Tetragonal CaMnSbH from first principles

This crystal was derived from CaMnAsH (P4/nmm; itself a constructed crystal) by replacing As by Sb.

Method
The geometry is from PBEsol (VASP, 520 eV cutoff) under symmetry constraints. Single-point runs followed with r2SCAN (VASP), OFR2 (VASP) and SCAN+rVV10 (VASP).

Computing times, on virtual CPUs of a shared Intel Xeon server
Method | k-points | One run
PBEsol (VASP) | 10×10×5 | not given
r2SCAN (VASP) | 10×10×5 | not given
OFR2 (VASP) | 10×10×5 | not given
SCAN+rVV10 (VASP) | 10×10×5 | not given
PBEsol+DMFT (w2dynamics) | 10×10×4 | 7 min on 8 CPUs
One run is the wall time to compute the 8-atom cell from scratch, at fixed geometry with those k-points, plus any analysis of its bands, orbitals and charges, which differs between methods. DMFT's k-points and times are for primitive cells, which can have fewer atoms, and one run covers its bands and all the iterations of its loop.

The formation energy's elemental references include antiferromagnetic fcc Mn. OFR2 is an orbital-free form of r2SCAN, made for metals, which takes the density's Laplacian in place of the kinetic energy density. SCAN+rVV10 is the meta-GGA SCAN with nonlocal correlation for dispersion forces. The density of states is a broadened average over interpolated bands, and can be 20% or more from the value at the Fermi level itself. Bulk CaMnSbH (CaMnSbH) was computed with parallel spins. At its relaxed geometry under PBEsol, the lower of two antiparallel starts ends about 85 meV per magnetic atom lower, so the moment, gap and stability given are not the ground state's.

Structure
The crystal is tetragonal (P4/nmm). Its primitive cell in POSCAR format:
CaMnSbH
1.0
3.9859 0 0
0 3.9859 0
0 0 8.355
H Ca Mn Sb
2 2 2 2
Direct
0 0 0.5
0.5 0.5 0.5
0.5 0 0.3666
0 0.5 0.6334
0 0 0
0.5 0.5 0
0.5 0 0.8065
0 0.5 0.1935

Properties
Method | Formation energy (eV/atom) | Spin moment per atom (μB) | Volume per atom (Å³) | Density of states within 0.4 eV of E_F (states/eV per atom)
PBEsol | −0.433 | 0.49 | 16.59 | 0.45
r2SCAN | n/a | 0.87 | n/a | 0.45
OFR2 | n/a | 0.56 | n/a | 0.46
SCAN+rVV10 | n/a | 0.86 | n/a | 0.46

It has no band gap in PBEsol, and the states at the Fermi level are mainly Mn d. The machine-learned potential SevenNet-l3i5 has no result, as it relaxes the crystal to another structure. Dynamical mean-field theory (PBEsol+DMFT in w2dynamics; U = 6 eV and J = 0.76 eV on Mn d; a static U of 2 eV on Sb p) describes the paramagnet at 600 K. Such results depend on U and J, and some true Mott insulators stay metals. The paramagnet is a bad metal, in which d electrons of Mn scatter too strongly to form quasiparticles, so it has no mass enhancement. It has unscreened d moments of up to 3.0 μB.